Relaxed crystal structures

Ba3NiO5 (I4/mcm), relaxed in r2SCAN:
{"group": "I4/mcm", "cell": {"a": 7.267, "c": 11.602}, "sites": [["Ba", "4a", 0, 0, 0.25], ["Ba", "8h", 0.1749, 0.6749, 0], ["Ni", "4b", 0, 0.5, 0.25], ["O", "4c", 0, 0, 0], ["O", "16l", 0.1386, 0.6386, 0.3456]]}

NiO2 (Pa-3), relaxed in r2SCAN:
{"group": "Pa-3", "cell": {"a": 4.749}, "sites": [["Ni", "4a", 0, 0, 0], ["O", "8c", 0.4099, 0.4099, 0.4099]]}

Ba3Ni2O7 (I4/mmm), relaxed in r2SCAN:
{"group": "I4/mmm", "cell": {"a": 3.956, "c": 20.697}, "sites": [["Ba", "2a", 0, 0, 0], ["Ba", "4e", 0, 0, 0.1811], ["Ni", "4e", 0, 0, 0.4059], ["O", "2b", 0, 0, 0.5], ["O", "4e", 0, 0, 0.3164], ["O", "8g", 0, 0.5, 0.0944]]}

Ba2NiO4 (I4/mmm), relaxed in r2SCAN:
{"group": "I4/mmm", "cell": {"a": 3.955, "c": 13.028}, "sites": [["Ba", "4e", 0, 0, 0.3587], ["Ni", "2a", 0, 0, 0], ["O", "4c", 0, 0.5, 0], ["O", "4e", 0, 0, 0.145]]}
